Relaxed structures from a DFT study of an adlayer of atomic Al on Ni(111)

They can include metastable forms and reference structures, such as a clean host or a free molecule. Learned potentials proposed many of the starting structures, and made any amorphous part.

A slab (AlNi64, net moment 38.4 μB), relaxed in rev-vdW-DF2 with the first 32 atoms held:
65
Lattice="9.8909 0 0 -4.9455 8.5658 0 0 0 22.5" pbc="T T F"
Ni 0 0 6
Ni 2.473 0 6
Ni 4.946 0 6
Ni 7.418 0 6
Ni -1.236 2.141 6
Ni 1.236 2.141 6
Ni 3.709 2.141 6
Ni 6.182 2.141 6
Ni -2.473 4.283 6
Ni 0 4.283 6
Ni 2.473 4.283 6
Ni 4.946 4.283 6
Ni -3.709 6.424 6
Ni -1.236 6.424 6
Ni 1.236 6.424 6
Ni 3.709 6.424 6
Ni 0 1.428 8.019
Ni 2.473 1.428 8.019
Ni 4.946 1.428 8.019
Ni 7.418 1.428 8.019
Ni -1.236 3.569 8.019
Ni 1.236 3.569 8.019
Ni 3.709 3.569 8.019
Ni 6.182 3.569 8.019
Ni -2.473 5.71 8.019
Ni 0 5.71 8.019
Ni 2.473 5.71 8.019
Ni 4.946 5.71 8.019
Ni -3.709 7.852 8.019
Ni -1.236 7.852 8.019
Ni 1.236 7.852 8.019
Ni 3.709 7.852 8.019
Ni 1.242 0.716 10.03
Ni 3.713 0.711 10.023
Ni 6.185 0.716 10.03
Ni 8.659 0.711 10.033
Ni 2.473 2.849 10.03
Ni 4.954 2.848 10.031
Ni 0.007 2.851 10.038
Ni 7.421 2.851 10.039
Ni -1.232 4.996 10.039
Ni 1.241 4.994 10.033
Ni 3.714 4.991 10.034
Ni 6.186 4.994 10.033
Ni -2.463 7.134 10.031
Ni 0 7.134 10.03
Ni 2.475 7.137 10.033
Ni 4.953 7.137 10.033
Ni -1.231 2.139 12.033
Ni 1.242 2.138 12.047
Ni 6.186 2.138 12.048
Ni 3.714 2.18 12.037
Ni -2.467 4.28 12.034
Ni 0.005 4.28 12.033
Ni 2.475 4.286 12.033
Ni 4.954 4.286 12.034
Ni -1.231 6.422 12.048
Ni 1.247 6.415 12.033
Ni 3.715 6.421 12.031
Ni 6.183 6.415 12.034
Ni -2.503 8.542 12.037
Ni 0.041 8.542 12.036
Ni 2.485 8.561 12.033
Ni 4.943 8.562 12.033
Al 3.715 0.711 13.858

A slab (AlNi64, net moment 38.5 μB), relaxed in rev-vdW-DF2 with the first 32 atoms held:
65
Lattice="9.8909 0 0 -4.9455 8.5658 0 0 0 22.5" pbc="T T F"
Ni 0 0 6
Ni 2.473 0 6
Ni 4.946 0 6
Ni 7.418 0 6
Ni -1.236 2.141 6
Ni 1.236 2.141 6
Ni 3.709 2.141 6
Ni 6.182 2.141 6
Ni -2.473 4.283 6
Ni 0 4.283 6
Ni 2.473 4.283 6
Ni 4.946 4.283 6
Ni -3.709 6.424 6
Ni -1.236 6.424 6
Ni 1.236 6.424 6
Ni 3.709 6.424 6
Ni 0 1.428 8.019
Ni 2.473 1.428 8.019
Ni 4.946 1.428 8.019
Ni 7.418 1.428 8.019
Ni -1.236 3.569 8.019
Ni 1.236 3.569 8.019
Ni 3.709 3.569 8.019
Ni 6.182 3.569 8.019
Ni -2.473 5.71 8.019
Ni 0 5.71 8.019
Ni 2.473 5.71 8.019
Ni 4.946 5.71 8.019
Ni -3.709 7.852 8.019
Ni -1.236 7.852 8.019
Ni 1.236 7.852 8.019
Ni 3.709 7.852 8.019
Ni 1.24 0.712 10.036
Ni 3.715 0.711 10.035
Ni 6.189 0.707 10.04
Ni 8.658 0.707 10.041
Ni 2.478 2.847 10.024
Ni 0.007 2.856 10.041
Ni 4.949 2.856 10.04
Ni 7.424 2.852 10.036
Ni -1.227 4.993 10.04
Ni 1.243 4.995 10.032
Ni 3.713 4.994 10.032
Ni 6.183 4.993 10.04
Ni -2.468 7.134 10.035
Ni 0 7.138 10.024
Ni 2.477 7.133 10.032
Ni 4.955 7.138 10.024
Ni -1.23 2.138 12.037
Ni 1.243 2.134 12.035
Ni 3.716 2.134 12.034
Ni 6.189 2.138 12.036
Ni -2.466 4.278 12.036
Ni 2.479 4.254 12.045
Ni -3.699 6.422 12.034
Ni -1.234 6.423 12.034
Ni 1.221 6.433 12.046
Ni 3.737 6.433 12.045
Ni -4.936 8.564 12.035
Ni -2.467 8.562 12.035
Ni 0.002 8.564 12.033
Ni 7.425 -0.001 12.053
Ni 0.004 4.278 12.052
Ni 4.955 4.277 12.052
Al 2.482 5.705 13.888

A slab (AlNi64, net moment 38.5 μB), relaxed in rev-vdW-DF2 with the first 32 atoms held:
65
Lattice="9.8909 0 0 -4.9455 8.5658 0 0 0 22.5" pbc="T T F"
Ni 0 0 6
Ni 2.473 0 6
Ni 4.946 0 6
Ni 7.418 0 6
Ni -1.236 2.141 6
Ni 1.236 2.141 6
Ni 3.709 2.141 6
Ni 6.182 2.141 6
Ni -2.473 4.283 6
Ni 0 4.283 6
Ni 2.473 4.283 6
Ni 4.946 4.283 6
Ni -3.709 6.424 6
Ni -1.236 6.424 6
Ni 1.236 6.424 6
Ni 3.709 6.424 6
Ni 0 1.428 8.019
Ni 2.473 1.428 8.019
Ni 4.946 1.428 8.019
Ni 7.418 1.428 8.019
Ni -1.236 3.569 8.019
Ni 1.236 3.569 8.019
Ni 3.709 3.569 8.019
Ni 6.182 3.569 8.019
Ni -2.473 5.71 8.019
Ni 0 5.71 8.019
Ni 2.473 5.71 8.019
Ni 4.946 5.71 8.019
Ni -3.709 7.852 8.019
Ni -1.236 7.852 8.019
Ni 1.236 7.852 8.019
Ni 3.709 7.852 8.019
Ni 1.24 0.713 10.038
Ni 3.715 0.709 10.033
Ni 6.189 0.713 10.038
Ni 8.66 0.705 10.022
Ni 0.004 2.852 10.028
Ni 2.474 2.851 10.037
Ni 4.955 2.851 10.038
Ni 7.425 2.853 10.029
Ni -1.232 4.991 10.028
Ni 1.246 4.995 10.022
Ni 3.714 4.992 10.032
Ni 6.182 4.996 10.022
Ni -2.465 7.13 10.037
Ni 0.003 7.13 10.038
Ni 2.477 7.134 10.033
Ni 4.951 7.134 10.032
Ni 1.244 2.137 12.049
Ni 3.715 2.137 12.031
Ni 6.186 2.136 12.048
Ni 8.66 2.114 12.041
Ni 0.028 4.29 12.038
Ni 2.481 4.281 12.03
Ni 4.949 4.282 12.029
Ni 7.403 4.29 12.04
Ni -3.708 6.423 12.029
Ni -1.23 6.423 12.045
Ni 1.246 6.423 12.03
Ni 3.714 6.421 12.03
Ni -4.94 8.559 12.03
Ni -2.466 8.563 12.031
Ni 0.006 8.562 12.031
Ni 2.479 8.559 12.03
Al -1.226 3.565 13.883

A slab (Al4Ni64, net moment 36.5 μB), relaxed in rev-vdW-DF2 with the first 32 atoms held:
68
Lattice="9.8909 0 0 -4.9455 8.5658 0 0 0 22.5" pbc="T T F"
Ni 0 0 6
Ni 2.473 0 6
Ni 4.946 0 6
Ni 7.418 0 6
Ni -1.236 2.141 6
Ni 1.236 2.141 6
Ni 3.709 2.141 6
Ni 6.182 2.141 6
Ni -2.473 4.283 6
Ni 0 4.283 6
Ni 2.473 4.283 6
Ni 4.946 4.283 6
Ni -3.709 6.424 6
Ni -1.236 6.424 6
Ni 1.236 6.424 6
Ni 3.709 6.424 6
Ni 0 1.428 8.019
Ni 2.473 1.428 8.019
Ni 4.946 1.428 8.019
Ni 7.418 1.428 8.019
Ni -1.236 3.569 8.019
Ni 1.236 3.569 8.019
Ni 3.709 3.569 8.019
Ni 6.182 3.569 8.019
Ni -2.473 5.71 8.019
Ni 0 5.71 8.019
Ni 2.473 5.71 8.019
Ni 4.946 5.71 8.019
Ni -3.709 7.852 8.019
Ni -1.236 7.852 8.019
Ni 1.236 7.852 8.019
Ni 3.709 7.852 8.019
Ni 1.238 0.705 10.044
Ni 3.715 0.71 10.041
Ni 6.184 0.712 10.025
Ni 8.671 0.704 10.024
Ni 2.479 2.849 10.028
Ni 0.02 2.855 10.021
Ni 4.943 2.857 10.027
Ni 7.421 2.854 10.025
Ni -1.229 4.99 10.041
Ni 1.25 4.989 10.034
Ni 3.717 4.995 10.028
Ni 6.189 4.993 10.041
Ni -2.462 7.132 10.043
Ni 0.01 7.135 10.041
Ni 2.483 7.121 10.021
Ni 4.954 7.142 10.044
Ni 7.412 0.007 12.013
Ni 3.719 2.134 12.04
Ni 8.645 2.143 12.013
Ni 2.514 4.259 12.047
Ni 4.957 4.277 12.04
Ni -3.695 6.421 12.045
Ni -2.463 8.555 12.045
Ni 4.94 0.001 12.057
Ni 1.273 2.12 12.06
Ni 6.158 2.155 12.056
Ni -0.003 4.278 12.075
Ni 7.415 4.287 12.057
Ni -1.228 6.419 12.056
Ni 1.239 6.429 12.075
Ni 3.746 6.403 12.06
Ni -4.933 8.558 12.092
Al 7.409 1.433 13.946
Al -0.058 2.677 13.969
Al 1.252 4.988 13.987
Al 2.598 7.278 13.969

A slab (Al4Ni64, net moment 36.5 μB), relaxed in rev-vdW-DF2 with the first 32 atoms held:
68
Lattice="9.8909 0 0 -4.9455 8.5658 0 0 0 22.5" pbc="T T F"
Ni 0 0 6
Ni 2.473 0 6
Ni 4.946 0 6
Ni 7.418 0 6
Ni -1.236 2.141 6
Ni 1.236 2.141 6
Ni 3.709 2.141 6
Ni 6.182 2.141 6
Ni -2.473 4.283 6
Ni 0 4.283 6
Ni 2.473 4.283 6
Ni 4.946 4.283 6
Ni -3.709 6.424 6
Ni -1.236 6.424 6
Ni 1.236 6.424 6
Ni 3.709 6.424 6
Ni 0 1.428 8.019
Ni 2.473 1.428 8.019
Ni 4.946 1.428 8.019
Ni 7.418 1.428 8.019
Ni -1.236 3.569 8.019
Ni 1.236 3.569 8.019
Ni 3.709 3.569 8.019
Ni 6.182 3.569 8.019
Ni -2.473 5.71 8.019
Ni 0 5.71 8.019
Ni 2.473 5.71 8.019
Ni 4.946 5.71 8.019
Ni -3.709 7.852 8.019
Ni -1.236 7.852 8.019
Ni 1.236 7.852 8.019
Ni 3.709 7.852 8.019
Ni 1.246 0.708 10.036
Ni 3.715 0.708 10.036
Ni 6.192 0.708 10.036
Ni 8.66 0.708 10.036
Ni 0.007 2.865 10.017
Ni 2.48 2.865 10.008
Ni 4.952 2.865 10.017
Ni 7.425 2.865 10.008
Ni -1.226 4.992 10.045
Ni 1.241 4.992 10.045
Ni 3.719 4.992 10.045
Ni 6.186 4.992 10.045
Ni -2.465 7.137 10.044
Ni 0.007 7.131 10.034
Ni 2.48 7.137 10.044
Ni 4.953 7.131 10.035
Ni -1.219 2.136 12.013
Ni 1.246 2.136 12.014
Ni 3.727 2.136 12.013
Ni 6.192 2.136 12.014
Ni -3.698 6.421 12.045
Ni -1.223 6.421 12.045
Ni 1.248 6.421 12.045
Ni 3.723 6.421 12.045
Ni -2.463 4.299 12.076
Ni 0.01 4.293 12.068
Ni 2.483 4.299 12.077
Ni 4.956 4.293 12.068
Ni -2.46 8.547 12.074
Ni 0.014 8.539 12.076
Ni 2.485 8.547 12.074
Ni 4.959 8.539 12.076
Al 2.491 2.764 13.946
Al 7.436 2.764 13.945
Al 0.017 1.491 13.951
Al 4.962 1.491 13.951

A slab (Al4Ni64, net moment 36.5 μB), relaxed in rev-vdW-DF2 with the first 32 atoms held:
68
Lattice="9.8909 0 0 -4.9455 8.5658 0 0 0 22.5" pbc="T T F"
Ni 0 0 6
Ni 2.473 0 6
Ni 4.946 0 6
Ni 7.418 0 6
Ni -1.236 2.141 6
Ni 1.236 2.141 6
Ni 3.709 2.141 6
Ni 6.182 2.141 6
Ni -2.473 4.283 6
Ni 0 4.283 6
Ni 2.473 4.283 6
Ni 4.946 4.283 6
Ni -3.709 6.424 6
Ni -1.236 6.424 6
Ni 1.236 6.424 6
Ni 3.709 6.424 6
Ni 0 1.428 8.019
Ni 2.473 1.428 8.019
Ni 4.946 1.428 8.019
Ni 7.418 1.428 8.019
Ni -1.236 3.569 8.019
Ni 1.236 3.569 8.019
Ni 3.709 3.569 8.019
Ni 6.182 3.569 8.019
Ni -2.473 5.71 8.019
Ni 0 5.71 8.019
Ni 2.473 5.71 8.019
Ni 4.946 5.71 8.019
Ni -3.709 7.852 8.019
Ni -1.236 7.852 8.019
Ni 1.236 7.852 8.019
Ni 3.709 7.852 8.019
Ni 1.242 0.708 10.036
Ni 3.72 0.708 10.036
Ni 6.188 0.708 10.036
Ni 8.665 0.708 10.036
Ni 0.007 2.864 10.008
Ni 2.48 2.865 10.017
Ni 4.953 2.864 10.008
Ni 7.425 2.865 10.017
Ni -1.232 4.992 10.045
Ni 1.246 4.992 10.045
Ni 3.714 4.992 10.045
Ni 6.192 4.992 10.045
Ni -2.465 7.131 10.034
Ni 0.008 7.137 10.044
Ni 2.48 7.131 10.034
Ni 4.953 7.137 10.044
Ni -1.226 2.136 12.015
Ni 1.254 2.136 12.014
Ni 3.719 2.136 12.014
Ni 6.199 2.136 12.014
Ni -3.695 6.42 12.044
Ni -1.225 6.42 12.044
Ni 1.251 6.42 12.044
Ni 3.721 6.42 12.044
Ni -2.462 4.292 12.068
Ni 0.01 4.299 12.077
Ni 2.484 4.292 12.067
Ni 4.956 4.299 12.076
Ni -4.932 8.547 12.074
Ni -2.459 8.538 12.075
Ni 0.013 8.547 12.074
Ni 2.487 8.539 12.075
Al 0.018 2.764 13.945
Al 4.963 2.764 13.945
Al 2.489 1.49 13.951
Al 7.435 1.489 13.951

A slab (Al4Ni64, net moment 36.1 μB), relaxed in rev-vdW-DF2 with the first 32 atoms held:
68
Lattice="9.8909 0 0 -4.9455 8.5658 0 0 0 22.5" pbc="T T F"
Ni 0 0 6
Ni 2.473 0 6
Ni 4.946 0 6
Ni 7.418 0 6
Ni -1.236 2.141 6
Ni 1.236 2.141 6
Ni 3.709 2.141 6
Ni 6.182 2.141 6
Ni -2.473 4.283 6
Ni 0 4.283 6
Ni 2.473 4.283 6
Ni 4.946 4.283 6
Ni -3.709 6.424 6
Ni -1.236 6.424 6
Ni 1.236 6.424 6
Ni 3.709 6.424 6
Ni 0 1.428 8.019
Ni 2.473 1.428 8.019
Ni 4.946 1.428 8.019
Ni 7.418 1.428 8.019
Ni -1.236 3.569 8.019
Ni 1.236 3.569 8.019
Ni 3.709 3.569 8.019
Ni 6.182 3.569 8.019
Ni -2.473 5.71 8.019
Ni 0 5.71 8.019
Ni 2.473 5.71 8.019
Ni 4.946 5.71 8.019
Ni -3.709 7.852 8.019
Ni -1.236 7.852 8.019
Ni 1.236 7.852 8.019
Ni 3.709 7.852 8.019
Ni 1.242 0.707 10.038
Ni 3.723 0.711 10.041
Ni 6.189 0.701 10.029
Ni 8.662 0.704 10.031
Ni 0.023 2.852 10.021
Ni 2.476 2.861 10.032
Ni 4.941 2.858 10.016
Ni 7.427 2.863 10.019
Ni -1.229 4.993 10.04
Ni 1.25 4.991 10.038
Ni 3.713 4.997 10.033
Ni 6.192 4.989 10.039
Ni -2.462 7.134 10.042
Ni 0.006 7.133 10.038
Ni 2.488 7.128 10.027
Ni 4.951 7.133 10.052
Ni 6.192 2.128 12.008
Ni 8.663 2.124 12.02
Ni -3.692 6.42 12.043
Ni 1.251 6.46 12.045
Ni -2.46 8.55 12.044
Ni 1.27 2.114 12.058
Ni 3.691 2.12 12.052
Ni -2.465 4.286 12.063
Ni -0.001 4.279 12.066
Ni 2.523 4.266 12.078
Ni 4.961 4.31 12.053
Ni -1.222 6.418 12.055
Ni 3.719 6.425 12.061
Ni 2.486 8.542 12.075
Ni -4.926 8.555 12.068
Ni 0.002 8.561 12.063
Al 4.97 2.832 13.902
Al 1.271 5.11 13.928
Al 7.41 1.468 13.953
Al -0.039 2.721 13.964

A slab (Al6Ni64, net moment 35.6 μB), relaxed in rev-vdW-DF2 with the first 32 atoms held:
70
Lattice="9.8909 0 0 -4.9455 8.5658 0 0 0 22.5" pbc="T T F"
Ni 0 0 6
Ni 2.473 0 6
Ni 4.946 0 6
Ni 7.418 0 6
Ni -1.236 2.141 6
Ni 1.236 2.141 6
Ni 3.709 2.141 6
Ni 6.182 2.141 6
Ni -2.473 4.283 6
Ni 0 4.283 6
Ni 2.473 4.283 6
Ni 4.946 4.283 6
Ni -3.709 6.424 6
Ni -1.236 6.424 6
Ni 1.236 6.424 6
Ni 3.709 6.424 6
Ni 0 1.428 8.019
Ni 2.473 1.428 8.019
Ni 4.946 1.428 8.019
Ni 7.418 1.428 8.019
Ni -1.236 3.569 8.019
Ni 1.236 3.569 8.019
Ni 3.709 3.569 8.019
Ni 6.182 3.569 8.019
Ni -2.473 5.71 8.019
Ni 0 5.71 8.019
Ni 2.473 5.71 8.019
Ni 4.946 5.71 8.019
Ni -3.709 7.852 8.019
Ni -1.236 7.852 8.019
Ni 1.236 7.852 8.019
Ni 3.709 7.852 8.019
Ni 1.239 0.712 10.049
Ni 3.72 0.712 10.048
Ni 6.185 0.706 10.022
Ni 8.665 0.706 10.024
Ni 0.012 2.849 10.024
Ni 2.48 2.847 10.04
Ni 4.948 2.85 10.022
Ni -1.228 4.998 10.022
Ni 1.251 4.997 10.023
Ni 3.708 4.997 10.022
Ni 6.188 4.998 10.022
Ni -2.466 7.13 10.048
Ni 0.004 7.136 10.041
Ni 2.479 7.125 10.023
Ni 4.956 7.136 10.04
Ni 7.425 2.851 10.055
Ni 0.008 4.274 12.019
Ni 4.963 4.273 12.012
Ni -2.461 8.559 12.043
Ni 2.485 8.563 12.019
Ni -1.197 2.119 12.075
Ni 1.255 2.128 12.067
Ni 3.716 2.125 12.065
Ni 6.17 2.119 12.071
Ni -2.46 4.304 12.071
Ni 2.486 4.252 12.067
Ni -3.692 6.427 12.065
Ni -1.228 6.426 12.065
Ni 1.228 6.429 12.069
Ni 3.742 6.429 12.067
Ni -4.924 8.557 12.067
Ni 0.003 8.557 12.065
Al 7.43 1.295 14.006
Al -1.117 3.628 14.006
Al 6.088 3.621 14
Al 1.144 4.92 13.999
Al 3.834 4.929 13.993
Al 2.486 7.256 13.999

A slab (Al6Ni64, net moment 35.1 μB), relaxed in rev-vdW-DF2 with the first 32 atoms held:
70
Lattice="9.8909 0 0 -4.9455 8.5658 0 0 0 22.5" pbc="T T F"
Ni 0 0 6
Ni 2.473 0 6
Ni 4.946 0 6
Ni 7.418 0 6
Ni -1.236 2.141 6
Ni 1.236 2.141 6
Ni 3.709 2.141 6
Ni 6.182 2.141 6
Ni -2.473 4.283 6
Ni 0 4.283 6
Ni 2.473 4.283 6
Ni 4.946 4.283 6
Ni -3.709 6.424 6
Ni -1.236 6.424 6
Ni 1.236 6.424 6
Ni 3.709 6.424 6
Ni 0 1.428 8.019
Ni 2.473 1.428 8.019
Ni 4.946 1.428 8.019
Ni 7.418 1.428 8.019
Ni -1.236 3.569 8.019
Ni 1.236 3.569 8.019
Ni 3.709 3.569 8.019
Ni 6.182 3.569 8.019
Ni -2.473 5.71 8.019
Ni 0 5.71 8.019
Ni 2.473 5.71 8.019
Ni 4.946 5.71 8.019
Ni -3.709 7.852 8.019
Ni -1.236 7.852 8.019
Ni 1.236 7.852 8.019
Ni 3.709 7.852 8.019
Ni 1.239 0.706 10.046
Ni 3.716 0.709 10.044
Ni 6.18 0.704 10.017
Ni 8.668 0.701 10.03
Ni 4.939 2.847 10.009
Ni 0.018 2.851 10.026
Ni 2.478 2.855 10.035
Ni 7.421 2.862 10.025
Ni -1.23 4.991 10.044
Ni 1.248 4.988 10.045
Ni 3.706 4.995 10.019
Ni 6.191 4.995 10.034
Ni -2.457 7.135 10.04
Ni 0.007 7.132 10.048
Ni 2.472 7.128 10.012
Ni 4.96 7.14 10.035
Ni 6.178 2.128 12.019
Ni 8.644 2.128 12.026
Ni 4.954 4.285 12.017
Ni 3.733 6.432 12.023
Ni 2.469 8.561 12.029
Ni 0.023 -0.001 12.098
Ni 1.273 2.116 12.069
Ni 3.7 2.121 12.077
Ni -2.468 4.286 12.074
Ni -0.009 4.268 12.079
Ni 2.501 4.258 12.077
Ni -3.675 6.43 12.076
Ni -1.225 6.414 12.066
Ni 1.24 6.434 12.091
Ni -2.459 8.551 12.051
Ni -0.01 8.558 12.063
Al 5.014 2.889 13.946
Al 7.373 1.416 13.995
Al -0.069 2.651 13.976
Al 1.174 5.012 14.005
Al 4.912 5.67 13.956
Al 2.631 7.264 14.014

A slab (Al6Ni64, net moment 35 μB), relaxed in rev-vdW-DF2 with the first 32 atoms held:
70
Lattice="9.8909 0 0 -4.9455 8.5658 0 0 0 22.5" pbc="T T F"
Ni 0 0 6
Ni 2.473 0 6
Ni 4.946 0 6
Ni 7.418 0 6
Ni -1.236 2.141 6
Ni 1.236 2.141 6
Ni 3.709 2.141 6
Ni 6.182 2.141 6
Ni -2.473 4.283 6
Ni 0 4.283 6
Ni 2.473 4.283 6
Ni 4.946 4.283 6
Ni -3.709 6.424 6
Ni -1.236 6.424 6
Ni 1.236 6.424 6
Ni 3.709 6.424 6
Ni 0 1.428 8.019
Ni 2.473 1.428 8.019
Ni 4.946 1.428 8.019
Ni 7.418 1.428 8.019
Ni -1.236 3.569 8.019
Ni 1.236 3.569 8.019
Ni 3.709 3.569 8.019
Ni 6.182 3.569 8.019
Ni -2.473 5.71 8.019
Ni 0 5.71 8.019
Ni 2.473 5.71 8.019
Ni 4.946 5.71 8.019
Ni -3.709 7.852 8.019
Ni -1.236 7.852 8.019
Ni 1.236 7.852 8.019
Ni 3.709 7.852 8.019
Ni 1.241 0.708 10.048
Ni 3.717 0.708 10.05
Ni 6.18 0.701 10.025
Ni 8.669 0.701 10.028
Ni 0.014 2.844 10.017
Ni 4.943 2.843 10.016
Ni 7.425 2.862 10.036
Ni -1.235 4.993 10.042
Ni 1.252 4.988 10.032
Ni 3.704 4.988 10.029
Ni 6.192 4.994 10.041
Ni -2.466 7.139 10.036
Ni 0.001 7.135 10.041
Ni 2.479 7.135 10
Ni 4.957 7.135 10.04
Ni 2.479 2.857 10.05
Ni 6.198 2.118 12.031
Ni 8.665 2.12 12.039
Ni 0.011 4.279 12.035
Ni 4.957 4.278 12.026
Ni 1.248 6.427 12.038
Ni 3.72 6.426 12.03
Ni 2.484 8.553 12.036
Ni 1.265 2.122 12.086
Ni 3.704 2.124 12.086
Ni -2.464 4.284 12.093
Ni 2.484 4.264 12.089
Ni -3.681 6.427 12.086
Ni -1.24 6.426 12.087
Ni -4.916 8.558 12.082
Ni -2.462 8.554 12.052
Ni -0.009 8.56 12.08
Al 7.428 1.387 13.997
Al -0.063 2.873 13.958
Al 5.05 2.879 13.953
Al 0.088 5.681 13.965
Al 4.88 5.674 13.959
Al 2.496 7.149 13.995

A slab (Al6Ni64, net moment 35.1 μB), relaxed in rev-vdW-DF2 with the first 32 atoms held:
70
Lattice="9.8909 0 0 -4.9455 8.5658 0 0 0 22.5" pbc="T T F"
Ni 0 0 6
Ni 2.473 0 6
Ni 4.946 0 6
Ni 7.418 0 6
Ni -1.236 2.141 6
Ni 1.236 2.141 6
Ni 3.709 2.141 6
Ni 6.182 2.141 6
Ni -2.473 4.283 6
Ni 0 4.283 6
Ni 2.473 4.283 6
Ni 4.946 4.283 6
Ni -3.709 6.424 6
Ni -1.236 6.424 6
Ni 1.236 6.424 6
Ni 3.709 6.424 6
Ni 0 1.428 8.019
Ni 2.473 1.428 8.019
Ni 4.946 1.428 8.019
Ni 7.418 1.428 8.019
Ni -1.236 3.569 8.019
Ni 1.236 3.569 8.019
Ni 3.709 3.569 8.019
Ni 6.182 3.569 8.019
Ni -2.473 5.71 8.019
Ni 0 5.71 8.019
Ni 2.473 5.71 8.019
Ni 4.946 5.71 8.019
Ni -3.709 7.852 8.019
Ni -1.236 7.852 8.019
Ni 1.236 7.852 8.019
Ni 3.709 7.852 8.019
Ni 3.722 0.706 10.043
Ni 6.183 0.701 10.019
Ni 8.665 0.705 10.033
Ni 0.01 2.847 10.035
Ni 4.941 2.846 10.006
Ni 2.475 2.85 10.039
Ni 7.425 2.857 10.043
Ni -1.231 4.995 10.037
Ni 1.253 4.993 10.032
Ni 3.708 4.993 10.018
Ni 6.187 4.997 10.021
Ni -2.456 7.135 10.038
Ni 2.477 7.131 10.013
Ni 4.961 7.139 10.028
Ni 1.242 0.712 10.051
Ni 0.008 7.129 10.052
Ni 6.171 2.119 12.019
Ni 0.005 4.273 12.041
Ni 4.958 4.279 12.008
Ni 3.744 6.425 12.019
Ni -2.461 8.556 12.046
Ni 2.485 8.557 12.038
Ni -1.228 2.125 12.084
Ni 1.247 2.132 12.074
Ni 3.694 2.116 12.069
Ni -2.48 4.301 12.083
Ni 2.507 4.252 12.074
Ni -3.674 6.433 12.067
Ni -1.225 6.423 12.073
Ni 1.254 6.427 12.083
Ni -4.923 8.565 12.074
Ni -0.002 8.552 12.072
Al 4.99 2.891 13.946
Al 7.296 1.335 14.015
Al -1.177 3.628 13.994
Al 1.205 4.914 13.983
Al 4.934 5.659 13.953
Al 2.626 7.211 14.013

A slab (Al8Ni64, net moment 33.7 μB), relaxed in rev-vdW-DF2 with the first 32 atoms held:
72
Lattice="9.8909 0 0 -4.9455 8.5658 0 0 0 22.5" pbc="T T F"
Ni 0 0 6
Ni 2.473 0 6
Ni 4.946 0 6
Ni 7.418 0 6
Ni -1.236 2.141 6
Ni 1.236 2.141 6
Ni 3.709 2.141 6
Ni 6.182 2.141 6
Ni -2.473 4.283 6
Ni 0 4.283 6
Ni 2.473 4.283 6
Ni 4.946 4.283 6
Ni -3.709 6.424 6
Ni -1.236 6.424 6
Ni 1.236 6.424 6
Ni 3.709 6.424 6
Ni 0 1.428 8.019
Ni 2.473 1.428 8.019
Ni 4.946 1.428 8.019
Ni 7.418 1.428 8.019
Ni -1.236 3.569 8.019
Ni 1.236 3.569 8.019
Ni 3.709 3.569 8.019
Ni 6.182 3.569 8.019
Ni -2.473 5.71 8.019
Ni 0 5.71 8.019
Ni 2.473 5.71 8.019
Ni 4.946 5.71 8.019
Ni -3.709 7.852 8.019
Ni -1.236 7.852 8.019
Ni 1.236 7.852 8.019
Ni 3.709 7.852 8.019
Ni 1.241 0.718 10.038
Ni 3.713 0.712 10.014
Ni 6.186 0.718 10.038
Ni 8.658 0.712 10.014
Ni 0.009 2.85 10.04
Ni 2.471 2.849 10.038
Ni 4.955 2.85 10.04
Ni 7.416 2.849 10.038
Ni -1.232 5.001 10.038
Ni 1.24 4.995 10.014
Ni 3.713 5.001 10.038
Ni 6.186 4.995 10.014
Ni -2.463 7.133 10.04
Ni -0.002 7.132 10.038
Ni 2.482 7.133 10.04
Ni 4.944 7.132 10.038
Ni -1.224 2.133 12.061
Ni 1.247 2.135 12.084
Ni 3.721 2.133 12.061
Ni 6.192 2.135 12.084
Ni -2.458 4.274 12.055
Ni 0.013 4.276 12.061
Ni 2.488 4.274 12.055
Ni 4.959 4.276 12.061
Ni -3.697 6.416 12.061
Ni -1.226 6.418 12.084
Ni 1.249 6.416 12.061
Ni 3.719 6.418 12.084
Ni -4.93 8.557 12.055
Ni -2.459 8.559 12.061
Ni 0.015 8.557 12.055
Ni 2.486 8.559 12.061
Al 3.732 0.701 14.004
Al 8.677 0.701 14.004
Al -1.224 3.562 14.007
Al 3.722 3.562 14.007
Al 1.259 4.984 14.004
Al 6.205 4.984 14.004
Al -3.696 7.845 14.007
Al 1.249 7.845 14.007
